Relaxed structures: Fm-3m Al(100) on Pm-3m TiTc(110)

10 cells of Al(100) on 6 of TiTc(110), with [021] along [1-10]; the film is strained by +4.2% and −1.8% in the plane and −1.0% along its normal. The learned potential PET-MAD placed the film on the substrate, for up to three pairs of terminations. DFT then relaxed up to 6 Å on each side of the interface, with the rest of the substrate held and the rest of the film rigid, and the same atoms of each slab alone.

The interface (Al60Tc36Ti36), relaxed in r2SCAN+rVV10:
132
Lattice="0 8.7343 0 -9.2641 0 0 0 0 38.4" pbc="T T F"
Tc -7.718 4.365 7.646
Tc -4.63 4.365 7.646
Tc -1.542 4.365 7.646
Tc -7.718 8.732 7.646
Tc -4.63 8.732 7.646
Tc -1.542 8.732 7.646
Ti -9.262 2.178 7.708
Ti -6.174 2.178 7.708
Ti -3.086 2.178 7.708
Ti -9.262 6.545 7.708
Ti -6.174 6.545 7.708
Ti -3.086 6.545 7.708
Tc -7.717 2.183 9.775
Tc -4.629 2.183 9.775
Tc -1.541 2.183 9.775
Ti -9.26 4.366 9.794
Ti -6.172 4.366 9.794
Ti -3.084 4.366 9.794
Tc -7.717 6.55 9.775
Tc -4.629 6.55 9.775
Tc -1.541 6.55 9.775
Ti -9.26 8.733 9.794
Ti -6.172 8.733 9.794
Ti -3.084 8.733 9.794
Tc -7.72 -0.001 11.951
Tc -4.632 -0.001 11.951
Tc -1.544 -0.001 11.951
Ti -6.178 2.183 11.954
Ti -3.09 2.183 11.954
Ti -0.002 2.183 11.954
Tc -7.72 4.367 11.951
Tc -4.632 4.367 11.951
Tc -1.544 4.367 11.951
Ti -6.178 6.55 11.954
Ti -3.09 6.55 11.954
Ti -0.002 6.55 11.954
Ti -6.179 0.002 14.111
Ti -3.084 0.002 14.112
Ti -0.006 0.001 14.115
Tc -7.723 2.184 14.107
Tc -4.632 2.183 14.107
Tc -1.545 2.183 14.117
Ti -6.176 4.365 14.112
Ti -3.085 4.365 14.114
Ti -0.006 4.365 14.112
Tc -7.723 6.55 14.109
Tc -4.632 6.551 14.109
Tc -1.545 6.551 14.116
Tc -7.731 0.001 16.304
Tc -4.651 0.006 16.279
Tc -1.544 0.005 16.319
Ti -6.177 2.184 16.278
Ti -3.081 2.193 16.287
Ti -0.009 2.175 16.287
Tc -7.702 4.362 16.279
Tc -4.622 4.366 16.304
Tc -1.545 4.362 16.32
Ti -3.083 6.544 16.277
Ti -6.176 6.551 16.271
Ti -0.006 6.559 16.277
Ti -3.136 0.004 18.306
Ti -9.217 4.364 18.305
Ti -6.289 0.009 18.413
Ti -0.005 0.009 18.404
Ti -6.062 4.358 18.412
Ti -3.082 4.361 18.404
Tc -4.651 2.137 18.499
Tc -7.701 2.231 18.499
Tc -7.71 6.504 18.48
Tc -4.64 6.598 18.478
Tc -1.543 6.552 18.598
Tc -1.543 2.184 18.663
Al -6.172 6.548 20.445
Al -3.224 6.293 20.514
Al -9.125 6.817 20.514
Al -1.788 0.04 20.59
Al -9.034 1.88 20.593
Al -6.175 2.188 20.564
Al -3.315 2.49 20.589
Al -1.299 4.333 20.592
Al -7.757 4.402 20.604
Al -4.597 8.705 20.608
Al -6.981 0.412 22.615
Al -5.375 3.989 22.605
Al -1.545 2.196 22.758
Al -2.656 4.828 22.808
Al -0.428 8.3 22.806
Al -4.284 1.413 22.874
Al -8.07 2.981 22.876
Al -9.015 5.597 22.862
Al -3.33 7.531 22.86
Al -6.174 6.569 22.997
Al -6.175 2.199 24.744
Al -2.438 0.476 24.783
Al -8.943 1.291 24.8
Al -3.408 3.105 24.799
Al -0.647 3.919 24.784
Al -7.09 4.792 24.8
Al -4.332 5.702 24.802
Al -1.542 6.565 24.763
Al -8.018 7.429 24.803
Al -5.257 8.34 24.802
Al -7.101 0.451 26.771
Al -4.322 1.325 26.771
Al -1.543 2.198 26.771
Al -8.027 3.072 26.771
Al -5.248 3.945 26.771
Al -2.469 4.819 26.771
Al -8.954 5.692 26.771
Al -6.175 6.565 26.771
Al -3.395 7.439 26.771
Al -0.616 8.312 26.771
Al -2.47 0.451 28.764
Al -8.955 1.325 28.764
Al -6.176 2.198 28.764
Al -3.397 3.072 28.764
Al -0.617 3.945 28.764
Al -7.102 4.819 28.764
Al -4.323 5.692 28.764
Al -1.544 6.565 28.764
Al -8.029 7.439 28.764
Al -5.249 8.312 28.764
Al -7.104 0.451 30.777
Al -4.324 1.325 30.777
Al -1.545 2.198 30.777
Al -8.03 3.071 30.777
Al -5.251 3.945 30.777
Al -2.471 4.818 30.777
Al -8.956 5.692 30.777
Al -6.177 6.565 30.777
Al -3.398 7.439 30.777
Al -0.619 8.312 30.777

The strained slab of Fm-3m Al(100) alone (Al60), relaxed in r2SCAN+rVV10:
60
Lattice="0 8.7343 0 -9.2641 0 0 0 0 23.04" pbc="T T F"
Al -2.47 0.454 6.512
Al -8.954 1.329 6.513
Al -6.178 2.202 6.514
Al -3.396 3.075 6.514
Al -0.616 3.951 6.514
Al -7.101 4.824 6.513
Al -4.322 5.696 6.514
Al -1.543 6.571 6.514
Al -8.027 7.443 6.514
Al -5.248 8.317 6.514
Al -7.1 0.455 8.527
Al -4.322 1.329 8.527
Al -1.541 2.203 8.526
Al -8.028 3.075 8.526
Al -5.248 3.949 8.525
Al -2.468 4.822 8.526
Al -8.953 5.697 8.525
Al -6.174 6.569 8.525
Al -3.395 7.443 8.526
Al -0.616 8.317 8.526
Al -2.467 0.456 10.517
Al -8.951 1.329 10.517
Al -6.173 2.203 10.516
Al -3.393 3.075 10.516
Al -0.614 3.949 10.517
Al -7.098 4.822 10.516
Al -4.319 5.696 10.516
Al -1.54 6.57 10.517
Al -8.025 7.443 10.516
Al -5.246 8.316 10.517
Al -7.098 0.457 12.521
Al -4.319 1.33 12.521
Al -1.54 2.204 12.521
Al -8.025 3.077 12.521
Al -5.246 3.95 12.521
Al -2.466 4.824 12.521
Al -8.951 5.697 12.521
Al -6.172 6.571 12.521
Al -3.393 7.444 12.521
Al -0.614 8.318 12.521
Al -2.468 0.457 14.514
Al -8.953 1.33 14.514
Al -6.173 2.204 14.514
Al -3.394 3.077 14.514
Al -0.615 3.95 14.514
Al -7.1 4.824 14.514
Al -4.32 5.697 14.514
Al -1.541 6.571 14.514
Al -8.026 7.444 14.514
Al -5.247 8.318 14.514
Al -7.101 0.457 16.528
Al -4.322 1.33 16.528
Al -1.542 2.203 16.528
Al -8.027 3.077 16.528
Al -5.248 3.95 16.528
Al -2.469 4.824 16.528
Al -8.954 5.697 16.528
Al -6.175 6.571 16.528
Al -3.395 7.444 16.528
Al -0.616 8.317 16.528
